Relaxed structures: I-42d AgGaTe2(101) on P-4m2 AlInP2(100) [zincblende (110)]

3 cells of AgGaTe2(101) on 6 of AlInP2(100), with [13-1] along [010]; the film is strained by +3.6% and +2.0% in the plane and −3.0% along its normal. The learned potential PET-MAD placed the film on the substrate, for up to three pairs of terminations. DFT then relaxed up to 6 Å on each side of the interface, with the rest of the substrate held and the rest of the film rigid, and the same atoms of each slab alone.

The interface (24 Ag, 30 Al, 24 Ga, 30 In, 60 P and 48 Te atoms), relaxed in r2SCAN+rVV10:
216
Lattice="-11.9988 0 0 -3.9996 -11.3759 0 0 0 53.76" pbc="T T F"
P -14.004 -7.439 6.814
P -10.004 -7.439 6.814
P -6.004 -7.439 6.814
P -10.004 -1.75 6.814
P -6.004 -1.75 6.814
P -2.005 -1.75 6.814
In -12.005 -6.11 7.396
In -8.005 -6.11 7.396
In -4.005 -6.11 7.396
In -12.005 -0.422 7.396
In -8.005 -0.422 7.396
In -4.005 -0.422 7.396
Al -13.998 -8.556 8.903
Al -9.998 -8.556 8.903
Al -5.999 -8.556 8.903
Al -9.998 -2.868 8.903
Al -5.999 -2.868 8.903
Al -1.999 -2.868 8.903
P -11.999 -9.848 8.952
P -8 -9.848 8.952
P -4 -9.848 8.952
P -11.999 -4.16 8.952
P -8 -4.16 8.952
P -4 -4.16 8.952
P -13.997 -7.271 10.945
P -9.998 -7.271 10.945
P -5.998 -7.271 10.945
P -9.998 -1.583 10.945
P -5.998 -1.583 10.945
P -1.999 -1.583 10.945
In -11.996 -5.705 10.992
In -7.997 -5.705 10.992
In -3.997 -5.705 10.992
In -11.997 -0.018 10.992
In -7.997 -0.018 10.992
In -3.997 -0.018 10.992
P -11.999 -9.826 12.96
P -7.999 -9.826 12.96
P -4 -9.826 12.96
Al -13.999 -8.532 12.96
Al -9.999 -8.532 12.96
Al -5.999 -8.532 12.96
P -11.999 -4.138 12.96
P -7.999 -4.138 12.96
P -4 -4.138 12.96
Al -9.999 -2.844 12.96
Al -5.999 -2.844 12.96
Al -2 -2.844 12.96
P -13.999 -7.238 14.96
P -9.999 -7.238 14.96
P -5.999 -7.238 14.96
In -11.999 -5.688 14.96
In -7.999 -5.688 14.96
In -4 -5.688 14.96
P -9.999 -1.55 14.96
P -5.999 -1.55 14.96
P -2 -1.55 14.96
In -7.999 0 14.96
In -4 0 14.96
In 0 0 14.96
P -11.999 -9.826 16.96
P -7.999 -9.826 16.96
P -4 -9.826 16.96
Al -13.999 -8.532 16.96
Al -9.999 -8.532 16.96
Al -5.999 -8.532 16.96
P -11.999 -4.138 16.96
P -7.999 -4.138 16.96
P -4 -4.138 16.96
Al -9.999 -2.844 16.96
Al -5.999 -2.844 16.96
Al -2 -2.844 16.96
P -13.999 -7.238 18.96
P -9.999 -7.238 18.96
P -5.999 -7.238 18.96
In -11.999 -5.688 18.96
In -7.999 -5.688 18.96
In -4 -5.688 18.96
P -9.999 -1.55 18.96
P -5.999 -1.55 18.96
P -2 -1.55 18.96
In -7.999 0 18.96
In -4 0 18.96
In 0 0 18.96
P -8.04 -9.813 20.949
Al -14.012 -8.558 20.905
Al -6.006 -8.566 20.923
P -11.95 -4.1 20.922
Al -6.029 -2.853 20.936
P -12.03 -9.864 21.015
P -3.999 -9.861 20.998
Al -10.047 -8.525 21.009
P -8.007 -4.196 21.017
P -4.008 -4.111 20.968
Al -9.961 -2.826 20.982
Al -1.978 -2.837 20.95
P -13.999 -7.026 22.694
P -5.998 -7.3 22.908
In -11.946 -5.594 22.937
P -6.069 -1.546 22.897
P -1.948 -1.496 22.888
In -4.009 -0.041 22.896
In -8.043 -5.799 23.016
In -4.084 -5.644 22.997
In -15.909 -11.323 23.095
In -12.053 -11.347 23.111
P -10.051 -7.34 23.135
P -10.004 -1.623 23.072
Al -13.816 -8.211 24.638
Al -5.899 -8.71 24.808
Al -6.151 -2.907 24.838
Al -2.368 -2.662 24.907
P -7.836 -10.087 25.036
P -12.312 -4.052 24.989
P -12.122 -9.769 25.136
P -3.689 -9.678 25.075
Al -9.893 -8.806 25.13
P -8.151 -4.269 25.081
P -4.18 -4.168 25.06
Al -10.157 -2.953 25.068
Te -12.571 -6.16 26.369
Ga -3.32 -0.758 26.366
Ga -13.966 -10.323 26.747
Te -6.129 -1.033 26.657
Te -5.624 -7.102 26.832
Ga -7.879 -5.653 26.968
Te -10.305 -1.534 27.398
Te -9.443 -7.801 27.631
Te -3.744 -4.017 27.838
Ga -7.005 -8.801 28.378
Ga -7.833 -1.847 28.468
Te -13.871 -8.415 28.717
Ga -13.945 -5.683 28.684
Te -6.73 -11.373 28.82
Te -8.066 -4.321 29.214
Ag -5.446 -5.074 29.737
Ag -12.338 -1.228 29.674
Ag -11.325 -8.727 29.784
Te -12.56 -3.945 30.338
Te -7.191 -0.14 30.371
Te -5.866 -7.696 30.489
Ag -4.497 -0.823 30.979
Ag -3.25 -8.454 31.16
Ag -10.076 -4.64 31.233
Te -15.276 -11.137 31.828
Te -9.944 -7.345 31.828
Te -4.611 -3.553 31.828
Ga -7.456 -8.076 32.454
Ga -2.123 -4.284 32.454
Ga -8.789 -0.492 32.454
Te -7.434 -10.659 33.116
Te -14.1 -6.867 33.116
Te -8.767 -3.075 33.116
Ga -11.683 -7.756 33.779
Ga -6.351 -3.965 33.779
Ga -1.018 -0.172 33.779
Te -11.82 -10.355 34.397
Te -6.487 -6.563 34.397
Te -1.154 -2.771 34.397
Ag -9.279 -11.248 35.127
Ag -3.946 -7.456 35.127
Ag -10.613 -3.664 35.127
Te -4.118 -10.153 35.832
Te -10.784 -6.361 35.832
Te -5.451 -2.569 35.832
Ag -13.52 -10.887 36.544
Ag -8.188 -7.095 36.544
Ag -2.855 -3.303 36.544
Te -8.222 -9.794 37.26
Te -2.889 -6.002 37.26
Te -9.555 -2.21 37.26
Ga -5.734 -10.524 37.886
Ga -12.4 -6.733 37.886
Ga -7.068 -2.941 37.886
Te -12.379 -9.315 38.548
Te -7.046 -5.523 38.548
Te -1.713 -1.731 38.548
Ga -9.962 -10.205 39.21
Ga -4.629 -6.413 39.21
Ga -11.295 -2.621 39.21
Te -4.765 -9.011 39.829
Te -11.431 -5.219 39.829
Te -6.098 -1.427 39.829
Ag -14.224 -9.904 40.559
Ag -8.891 -6.112 40.559
Ag -3.558 -2.32 40.559
Te -9.062 -8.81 41.264
Te -3.729 -5.018 41.264
Te -10.395 -1.226 41.264
Ag -6.466 -9.543 41.976
Ag -13.132 -5.751 41.976
Ag -7.799 -1.959 41.976
Te -13.172 -8.429 42.692
Te -7.84 -4.637 42.692
Te -2.507 -0.845 42.692
Ga -10.693 -9.126 43.32
Ga -5.36 -5.334 43.32
Ga -12.026 -1.542 43.32
Te -5.306 -7.935 43.957
Te -11.972 -4.143 43.957
Te -6.639 -0.35 43.957
Ga -14.869 -8.77 44.716
Ga -9.536 -4.978 44.716
Ga -4.203 -1.186 44.716
Te -9.547 -7.631 45.208
Te -4.214 -3.839 45.208
Te -10.88 -0.048 45.208
Ag -7.137 -9.205 45.538
Ag -13.803 -5.413 45.538
Ag -8.47 -1.621 45.538
Ag -5.284 -11.362 46.287
Ag -11.95 -7.57 46.287
Ag -6.617 -3.778 46.287
Te -14.472 -7.619 47.006
Te -9.139 -3.827 47.006
Te -3.806 -0.035 47.006

The strained slab of I-42d AgGaTe2(101) alone (24 Ag, 24 Ga and 48 Te atoms), relaxed in r2SCAN+rVV10:
96
Lattice="-11.9988 0 0 -3.9996 -11.3759 0 0 0 33.6" pbc="T T F"
Te -5.052 -8.765 6.547
Te -11.717 -4.973 6.547
Te -6.385 -1.18 6.546
Te -9.239 -8.377 7.507
Te -3.906 -4.585 7.508
Te -10.572 -0.793 7.508
Ga -14.999 -9.627 7.783
Ga -9.665 -5.835 7.783
Ga -4.333 -2.042 7.783
Ga -6.862 -9.142 8.377
Ga -13.527 -5.351 8.377
Ga -8.195 -1.558 8.377
Te -13.491 -7.984 9.071
Te -8.158 -4.192 9.072
Te -2.825 -0.4 9.072
Ag -10.89 -8.92 9.689
Ag -5.557 -5.128 9.689
Ag -12.223 -1.336 9.689
Te -5.967 -7.788 10.462
Te -12.633 -3.996 10.462
Te -7.3 -0.204 10.462
Ag -3.331 -8.483 11.117
Ag -9.997 -4.691 11.117
Ag -4.665 -0.899 11.117
Te -15.393 -11.184 11.891
Te -10.06 -7.392 11.891
Te -4.727 -3.6 11.891
Ga -7.572 -8.123 12.517
Ga -2.24 -4.331 12.517
Ga -8.906 -0.539 12.517
Te -7.551 -10.705 13.178
Te -14.217 -6.913 13.178
Te -8.884 -3.121 13.178
Ga -11.8 -7.803 13.841
Ga -6.467 -4.011 13.841
Ga -1.134 -0.219 13.841
Te -11.936 -10.401 14.46
Te -6.603 -6.609 14.46
Te -1.27 -2.817 14.46
Ag -9.396 -11.294 15.19
Ag -4.063 -7.502 15.19
Ag -10.729 -3.71 15.19
Te -4.234 -10.2 15.895
Te -10.9 -6.408 15.895
Te -5.568 -2.616 15.895
Ag -13.637 -10.934 16.607
Ag -8.304 -7.142 16.607
Ag -2.971 -3.35 16.607
Te -8.339 -9.84 17.323
Te -3.006 -6.048 17.323
Te -9.672 -2.256 17.323
Ga -5.851 -10.571 17.948
Ga -12.517 -6.779 17.948
Ga -7.184 -2.987 17.948
Te -12.495 -9.361 18.61
Te -7.162 -5.569 18.61
Te -1.83 -1.777 18.61
Ga -10.079 -10.251 19.273
Ga -4.746 -6.459 19.273
Ga -11.412 -2.667 19.273
Te -4.882 -9.057 19.892
Te -11.548 -5.266 19.892
Te -6.215 -1.473 19.892
Ag -14.34 -9.95 20.622
Ag -9.008 -6.159 20.622
Ag -3.675 -2.366 20.622
Te -9.179 -8.856 21.327
Te -3.846 -5.064 21.327
Te -10.512 -1.272 21.327
Ag -6.583 -9.59 22.038
Ag -13.249 -5.798 22.038
Ag -7.916 -2.006 22.038
Te -13.289 -8.475 22.755
Te -7.956 -4.684 22.755
Te -2.623 -0.892 22.755
Ga -10.809 -9.172 23.383
Ga -5.476 -5.38 23.383
Ga -12.142 -1.588 23.383
Te -5.423 -7.981 24.02
Te -12.089 -4.189 24.02
Te -6.756 -0.397 24.02
Ga -14.985 -8.816 24.779
Ga -9.653 -5.024 24.779
Ga -4.32 -1.232 24.779
Te -9.663 -7.678 25.27
Te -4.331 -3.886 25.27
Te -10.997 -0.094 25.27
Ag -7.253 -9.252 25.601
Ag -1.921 -5.46 25.601
Ag -8.586 -1.668 25.601
Ag -12.067 -7.616 26.35
Ag -6.734 -3.824 26.35
Ag -1.401 -0.033 26.35
Te -14.588 -7.665 27.069
Te -9.255 -3.873 27.069
Te -3.923 -0.081 27.069

The interface (24 Ag, 30 Al, 24 Ga, 30 In, 60 P and 48 Te atoms), relaxed in r2SCAN+rVV10:
216
Lattice="-11.9988 0 0 -3.9996 -11.3759 0 0 0 53.76" pbc="T T F"
P -12.002 -9.929 6.576
P -8.002 -9.929 6.576
P -4.002 -9.929 6.576
P -12.002 -4.241 6.576
P -8.002 -4.241 6.576
P -4.002 -4.241 6.576
Al -14.001 -8.902 7.25
Al -10.001 -8.902 7.25
Al -6.002 -8.902 7.25
Al -10.001 -3.214 7.25
Al -6.002 -3.214 7.25
Al -2.002 -3.214 7.25
In -11.997 -11.355 8.701
In -7.998 -11.355 8.701
In -3.998 -11.355 8.701
In -11.997 -5.667 8.701
In -7.998 -5.667 8.701
In -3.998 -5.667 8.701
P -13.998 -7.213 8.868
P -9.999 -7.213 8.868
P -5.999 -7.213 8.868
P -9.999 -1.525 8.868
P -5.999 -1.525 8.868
P -2 -1.525 8.868
P -11.998 -9.85 10.788
P -7.998 -9.85 10.788
P -3.999 -9.85 10.788
Al -13.997 -8.547 10.845
Al -9.998 -8.547 10.845
Al -5.998 -8.547 10.845
P -11.998 -4.162 10.788
P -7.998 -4.162 10.788
P -3.999 -4.162 10.788
Al -9.998 -2.859 10.845
Al -5.998 -2.859 10.845
Al -1.999 -2.859 10.845
P -13.999 -7.238 12.817
P -9.999 -7.238 12.817
P -5.999 -7.238 12.817
In -11.999 -5.688 12.817
In -7.999 -5.688 12.817
In -4 -5.688 12.817
P -9.999 -1.55 12.817
P -5.999 -1.55 12.817
P -2 -1.55 12.817
In -7.999 0 12.817
In -4 0 12.817
In 0 0 12.817
P -11.999 -9.826 14.816
P -7.999 -9.826 14.816
P -4 -9.826 14.816
Al -13.999 -8.532 14.816
Al -9.999 -8.532 14.816
Al -5.999 -8.532 14.816
P -11.999 -4.138 14.816
P -7.999 -4.138 14.816
P -4 -4.138 14.816
Al -9.999 -2.844 14.816
Al -5.999 -2.844 14.816
Al -2 -2.844 14.816
P -13.999 -7.238 16.816
P -9.999 -7.238 16.816
P -5.999 -7.238 16.816
In -11.999 -5.688 16.816
In -7.999 -5.688 16.816
In -4 -5.688 16.816
P -9.999 -1.55 16.816
P -5.999 -1.55 16.816
P -2 -1.55 16.816
In -7.999 0 16.816
In -4 0 16.816
In 0 0 16.816
P -11.999 -9.826 18.816
P -7.999 -9.826 18.816
P -4 -9.826 18.816
Al -13.999 -8.532 18.816
Al -9.999 -8.532 18.816
Al -5.999 -8.532 18.816
P -11.999 -4.138 18.816
P -7.999 -4.138 18.816
P -4 -4.138 18.816
Al -9.999 -2.844 18.816
Al -5.999 -2.844 18.816
Al -2 -2.844 18.816
In -12.011 -11.36 20.844
P -13.998 -7.238 20.832
P -10.009 -7.236 20.812
P -6.003 -7.205 20.76
In -12.005 -5.672 20.823
In -8.021 -5.661 20.847
In -3.988 -5.676 20.816
P -6.014 -1.542 20.762
P -2.003 -1.546 20.816
In -11.961 -0.041 20.785
In -4.018 -0.009 20.824
P -9.977 -1.593 20.852
Al -6.01 -8.599 22.666
P -7.986 -9.887 22.832
P -3.957 -9.823 22.77
Al -9.972 -8.58 22.791
Al -6.021 -2.764 22.788
Al -2.055 -2.808 22.832
P -12.013 -9.836 22.871
Al -13.966 -8.496 22.876
P -12.038 -4.08 22.863
P -7.987 -4.108 22.881
P -4.032 -4.11 22.855
Al -9.998 -2.833 22.915
In -12.018 -6.007 24.443
In -3.91 -6.013 24.47
In -11.937 -0.206 24.525
P -5.927 -7.443 24.657
In -7.885 -5.886 24.668
P -5.946 -1.432 24.663
P -9.919 -7.3 24.753
P -2.139 -1.384 24.795
In -8.065 -0.12 24.815
P -13.969 -7.424 25.019
P -10.029 -1.702 25.021
In -8.14 -11.063 25.149
Ag -6.65 -9.022 26.406
Ag -6.293 -2.813 26.574
Te -1.785 -3.006 26.672
Ag -10.907 -7.591 26.981
Ag -10.876 -2.667 27.175
Te -11.882 -10.063 27.256
Te -6.956 -5.291 27.289
Ag -8.93 -10.034 27.524
Ag -4.711 -6.83 27.864
Te -4.285 -9.528 28.227
Te -10.931 -5.335 28.491
Te -5.443 -1.312 28.708
Ga -13.76 -10.123 29.042
Ga -3.118 -2.478 28.998
Ga -8.483 -5.982 29.264
Te -3.14 -5.108 29.585
Te -9.852 -1.358 29.594
Te -8.353 -8.606 29.779
Ga -5.945 -9.687 30.325
Ga -12.731 -5.892 30.382
Ga -7.384 -2.019 30.357
Te -12.85 -8.502 30.96
Te -2.134 -0.917 30.95
Te -7.447 -4.54 31.156
Ag -10.298 -9.344 31.719
Ag -4.965 -5.552 31.719
Ag -11.631 -1.76 31.719
Te -5.136 -8.249 32.424
Te -11.802 -4.457 32.424
Te -6.47 -0.665 32.424
Ag -14.539 -8.983 33.135
Ag -9.206 -5.191 33.135
Ag -3.873 -1.399 33.135
Te -9.241 -7.89 33.851
Te -3.908 -4.098 33.851
Te -10.574 -0.306 33.851
Ga -6.753 -8.621 34.477
Ga -13.419 -4.829 34.477
Ga -8.086 -1.037 34.477
Te -6.731 -11.203 35.139
Te -13.397 -7.411 35.139
Te -8.064 -3.619 35.139
Ga -10.981 -8.301 35.802
Ga -5.648 -4.509 35.802
Ga -0.315 -0.717 35.802
Te -11.117 -10.899 36.42
Te -5.784 -7.107 36.42
Te -12.45 -3.315 36.42
Ag -3.244 -8 37.151
Ag -9.91 -4.208 37.151
Ag -4.577 -0.416 37.151
Te -15.414 -10.698 37.856
Te -10.081 -6.906 37.856
Te -4.748 -3.114 37.856
Ag -7.485 -7.639 38.567
Ag -2.152 -3.848 38.567
Ag -8.818 -0.056 38.567
Te -7.519 -10.338 39.283
Te -14.185 -6.546 39.283
Te -8.852 -2.754 39.283
Ga -5.031 -11.069 39.909
Ga -11.697 -7.277 39.909
Ga -6.365 -3.485 39.909
Te -11.676 -9.859 40.571
Te -6.343 -6.067 40.571
Te -1.01 -2.275 40.571
Ga -9.259 -10.749 41.234
Ga -3.926 -6.957 41.234
Ga -10.592 -3.165 41.234
Te -4.062 -9.555 41.852
Te -10.728 -5.763 41.852
Te -5.396 -1.971 41.852
Ag -13.523 -10.441 42.615
Ag -8.19 -6.649 42.615
Ag -2.857 -2.857 42.615
Te -8.406 -9.349 43.291
Te -3.073 -5.557 43.291
Te -9.739 -1.765 43.291
Ag -5.768 -9.86 44.065
Ag -12.434 -6.068 44.065
Ag -7.102 -2.276 44.065
Te -12.445 -8.833 44.651
Te -7.113 -5.042 44.651
Te -1.78 -1.25 44.651
Ga -9.989 -9.73 45.382
Ga -4.656 -5.938 45.382
Ga -11.322 -2.146 45.382
Ga -14.493 -9.69 45.992
Ga -9.16 -5.898 45.992
Ga -3.827 -2.106 45.992
Te -4.752 -8.442 46.258
Te -11.418 -4.65 46.258
Te -6.085 -0.858 46.258
Te -8.991 -8.143 47.203
Te -3.659 -4.351 47.203
Te -10.325 -0.559 47.203

The strained slab of I-42d AgGaTe2(101) alone (24 Ag, 24 Ga and 48 Te atoms), relaxed in r2SCAN+rVV10:
96
Lattice="-11.9988 0 0 -3.9996 -11.3759 0 0 0 33.6" pbc="T T F"
Te -12.445 -9.987 6.554
Te -7.112 -6.196 6.553
Te -1.779 -2.403 6.553
Ag -11.539 -7.62 7.21
Ag -6.206 -3.829 7.21
Ag -0.874 -0.036 7.21
Ag -10.133 -10.109 8
Ag -4.8 -6.317 8
Ag -11.466 -2.525 8
Te -4.18 -9.129 8.323
Te -10.846 -5.337 8.323
Te -5.513 -1.545 8.322
Ga -13.668 -9.961 8.831
Ga -8.335 -6.169 8.83
Ga -3.002 -2.377 8.83
Te -8.381 -8.753 9.586
Te -3.048 -4.961 9.586
Te -9.714 -1.169 9.586
Ga -5.961 -9.675 10.224
Ga -12.627 -5.883 10.224
Ga -7.294 -2.091 10.224
Te -12.799 -8.464 10.849
Te -7.466 -4.672 10.849
Te -2.133 -0.88 10.849
Ag -10.274 -9.342 11.576
Ag -4.941 -5.55 11.576
Ag -11.607 -1.758 11.576
Te -5.112 -8.248 12.281
Te -11.778 -4.455 12.281
Te -6.446 -0.663 12.281
Ag -14.515 -8.981 12.993
Ag -9.182 -5.189 12.993
Ag -3.849 -1.397 12.993
Te -9.216 -7.888 13.709
Te -3.884 -4.096 13.709
Te -10.55 -0.304 13.709
Ga -6.729 -8.619 14.335
Ga -13.395 -4.827 14.335
Ga -8.062 -1.035 14.335
Te -6.707 -11.201 14.997
Te -13.373 -7.409 14.997
Te -8.04 -3.617 14.997
Ga -10.956 -8.299 15.659
Ga -5.623 -4.507 15.659
Ga -0.291 -0.715 15.659
Te -11.092 -10.897 16.278
Te -5.76 -7.105 16.278
Te -12.426 -3.313 16.278
Ag -3.219 -7.998 17.008
Ag -9.886 -4.206 17.008
Ag -4.553 -0.414 17.008
Te -15.39 -10.696 17.713
Te -10.057 -6.904 17.713
Te -4.724 -3.112 17.713
Ag -7.46 -7.638 18.425
Ag -2.128 -3.845 18.425
Ag -8.794 -0.053 18.425
Te -7.495 -10.336 19.141
Te -14.161 -6.544 19.141
Te -8.828 -2.752 19.141
Ga -5.007 -11.067 19.767
Ga -11.673 -7.275 19.767
Ga -6.341 -3.483 19.767
Te -11.652 -9.857 20.428
Te -6.319 -6.065 20.428
Te -0.986 -2.273 20.428
Ga -9.235 -10.747 21.091
Ga -3.902 -6.955 21.091
Ga -10.568 -3.163 21.091
Te -4.038 -9.553 21.71
Te -10.704 -5.761 21.71
Te -5.371 -1.969 21.71
Ag -13.499 -10.439 22.473
Ag -8.166 -6.647 22.473
Ag -2.833 -2.855 22.473
Te -8.382 -9.347 23.149
Te -3.049 -5.555 23.149
Te -9.715 -1.763 23.149
Ag -5.744 -9.858 23.923
Ag -12.41 -6.066 23.923
Ag -7.078 -2.274 23.923
Te -12.421 -8.831 24.509
Te -7.089 -5.04 24.509
Te -1.756 -1.248 24.509
Ga -9.965 -9.728 25.239
Ga -4.632 -5.936 25.239
Ga -11.298 -2.144 25.239
Ga -14.469 -9.688 25.85
Ga -9.136 -5.896 25.85
Ga -3.803 -2.104 25.85
Te -4.728 -8.44 26.116
Te -11.394 -4.648 26.116
Te -6.061 -0.856 26.116
Te -8.967 -8.141 27.061
Te -3.634 -4.349 27.061
Te -10.3 -0.557 27.061

The interface (24 Ag, 30 Al, 24 Ga, 30 In, 60 P and 48 Te atoms), relaxed in r2SCAN+rVV10:
216
Lattice="-11.9988 0 0 -3.9996 -11.3759 0 0 0 53.76" pbc="T T F"
P -12.002 -9.929 6.608
P -8.002 -9.929 6.608
P -4.002 -9.929 6.608
P -12.002 -4.241 6.608
P -8.002 -4.241 6.608
P -4.002 -4.241 6.608
Al -14.001 -8.902 7.282
Al -10.001 -8.902 7.282
Al -6.002 -8.902 7.282
Al -10.001 -3.214 7.282
Al -6.002 -3.214 7.282
Al -2.002 -3.214 7.282
In -11.997 -11.355 8.733
In -7.998 -11.355 8.733
In -3.998 -11.355 8.733
In -11.997 -5.667 8.733
In -7.998 -5.667 8.733
In -3.998 -5.667 8.733
P -13.998 -7.213 8.9
P -9.999 -7.213 8.9
P -5.999 -7.213 8.9
P -9.999 -1.525 8.9
P -5.999 -1.525 8.9
P -2 -1.525 8.9
P -11.998 -9.85 10.82
P -7.998 -9.85 10.82
P -3.999 -9.85 10.82
P -11.998 -4.162 10.82
P -7.998 -4.162 10.82
P -3.999 -4.162 10.82
Al -13.997 -8.547 10.877
Al -9.998 -8.547 10.877
Al -5.998 -8.547 10.877
Al -9.998 -2.859 10.877
Al -5.998 -2.859 10.877
Al -1.999 -2.859 10.877
P -13.999 -7.238 12.849
P -9.999 -7.238 12.849
P -5.999 -7.238 12.849
In -11.999 -5.688 12.849
In -7.999 -5.688 12.849
In -4 -5.688 12.849
P -9.999 -1.55 12.849
P -5.999 -1.55 12.849
P -2 -1.55 12.849
In -7.999 0 12.849
In -4 0 12.849
In 0 0 12.849
P -11.999 -9.826 14.849
P -7.999 -9.826 14.849
P -4 -9.826 14.849
Al -13.999 -8.532 14.849
Al -9.999 -8.532 14.849
Al -5.999 -8.532 14.849
P -11.999 -4.138 14.849
P -7.999 -4.138 14.849
P -4 -4.138 14.849
Al -9.999 -2.844 14.849
Al -5.999 -2.844 14.849
Al -2 -2.844 14.849
P -13.999 -7.238 16.849
P -9.999 -7.238 16.849
P -5.999 -7.238 16.849
In -11.999 -5.688 16.849
In -7.999 -5.688 16.849
In -4 -5.688 16.849
P -9.999 -1.55 16.849
P -5.999 -1.55 16.849
P -2 -1.55 16.849
In -7.999 0 16.849
In -4 0 16.849
In 0 0 16.849
P -11.999 -9.826 18.849
P -7.999 -9.826 18.849
P -4 -9.826 18.849
Al -13.999 -8.532 18.849
Al -9.999 -8.532 18.849
Al -5.999 -8.532 18.849
P -11.999 -4.138 18.849
P -7.999 -4.138 18.849
P -4 -4.138 18.849
Al -9.999 -2.844 18.849
Al -5.999 -2.844 18.849
Al -2 -2.844 18.849
In -12 -11.364 20.842
P -5.96 -7.254 20.842
In -7.992 -5.752 20.813
In -12.014 -5.708 20.847
P -10.02 -1.525 20.84
P -5.977 -1.503 20.801
P -1.974 -1.528 20.836
In -7.966 -11.347 20.866
In -4.01 -11.318 20.911
P -14.002 -7.282 20.881
P -10.011 -7.266 20.89
In -3.963 -5.69 20.862
P -7.925 -4.142 22.717
P -3.921 -4.076 22.797
Al -9.964 -2.937 22.756
Al -5.945 -2.811 22.78
P -12.017 -9.815 22.871
P -7.971 -9.831 22.91
Al -14.052 -8.552 22.909
Al -9.975 -8.595 22.892
Al -6.012 -8.49 22.867
P -12.012 -4.183 22.85
Al -1.949 -2.735 22.898
P -4.024 -9.858 23.051
In -7.853 -0.343 24.531
P -6.077 -6.854 24.7
P -9.942 -7.073 24.831
P -9.902 -1.748 24.786
In -4.021 -0.232 24.758
P -14.155 -7.208 24.928
In -12.093 -5.713 24.894
In -3.993 -5.375 24.946
P -5.953 -1.864 24.873
In -12.002 -0.332 24.886
In -8.11 -5.262 24.982
P -2.034 -1.712 25.006
Ga -9.28 -3.405 26.426
Te -5.544 -8.499 26.485
Ga -8.953 -10.19 26.792
Te -11.667 -10.143 26.818
Ga -14.804 -8.269 26.943
Te -11.909 -3.969 26.996
Te -4.168 -3.691 27.275
Te -9.453 -7.47 27.352
Te -15.272 -10.84 27.7
Ga -2.028 -4.479 28.485
Ga -8.854 -0.254 28.531
Ga -7.106 -8.08 28.59
Te -8.592 -2.788 28.908
Te -14.076 -7.029 29.127
Te -7.67 -10.548 29.174
Ag -5.952 -3.74 29.394
Ag -11.37 -7.588 29.525
Ag -1.114 -0.139 29.752
Te -6.511 -6.359 30.431
Te -1.198 -2.849 30.419
Te -11.887 -10.239 30.523
Ag -10.477 -3.466 30.983
Ag -3.996 -7.296 31.156
Ag -9.404 -11.112 31.283
Te -3.955 -9.991 31.848
Te -10.621 -6.199 31.848
Te -5.288 -2.407 31.848
Ga -13.466 -10.722 32.474
Ga -8.133 -6.93 32.474
Ga -2.8 -3.138 32.474
Te -8.111 -9.512 33.136
Te -2.778 -5.721 33.136
Te -9.444 -1.929 33.136
Ga -5.694 -10.402 33.798
Ga -12.36 -6.61 33.798
Ga -7.028 -2.818 33.798
Te -12.497 -9.209 34.417
Te -7.164 -5.417 34.417
Te -1.831 -1.625 34.417
Ag -9.956 -10.101 35.147
Ag -4.623 -6.309 35.147
Ag -11.29 -2.518 35.147
Te -4.795 -9.007 35.852
Te -11.461 -5.215 35.852
Te -6.128 -1.423 35.852
Ag -14.197 -9.741 36.563
Ag -8.865 -5.949 36.563
Ag -3.532 -2.157 36.563
Te -8.899 -8.647 37.28
Te -3.566 -4.855 37.28
Te -10.232 -1.063 37.28
Ga -6.411 -9.378 37.906
Ga -13.077 -5.586 37.906
Ga -7.745 -1.794 37.906
Te -13.056 -8.169 38.567
Te -7.723 -4.377 38.567
Te -2.39 -0.585 38.567
Ga -10.639 -9.059 39.23
Ga -5.306 -5.267 39.23
Ga -11.972 -1.475 39.23
Te -5.442 -7.865 39.849
Te -12.108 -4.073 39.849
Te -6.775 -0.281 39.849
Ag -14.901 -8.758 40.579
Ag -9.568 -4.966 40.579
Ag -4.235 -1.174 40.579
Te -9.739 -7.663 41.284
Te -4.406 -3.872 41.284
Te -11.072 -0.08 41.284
Ag -7.143 -8.397 41.995
Ag -1.81 -4.605 41.995
Ag -8.476 -0.813 41.995
Te -7.183 -11.075 42.712
Te -13.849 -7.283 42.712
Te -8.517 -3.491 42.712
Ga -11.37 -7.979 43.34
Ga -6.037 -4.187 43.34
Ga -0.704 -0.395 43.34
Te -11.316 -10.58 43.977
Te -5.983 -6.788 43.977
Te -12.649 -2.996 43.977
Ga -3.547 -7.624 44.736
Ga -10.213 -3.832 44.736
Ga -4.88 -0.04 44.736
Te -15.557 -10.277 45.227
Te -10.224 -6.485 45.227
Te -4.891 -2.693 45.227
Ag -7.814 -8.059 45.558
Ag -2.481 -4.267 45.558
Ag -9.147 -0.475 45.558
Ag -5.961 -10.216 46.307
Ag -12.627 -6.424 46.307
Ag -7.294 -2.632 46.307
Te -8.483 -10.264 47.026
Te -3.15 -6.472 47.026
Te -9.816 -2.68 47.026
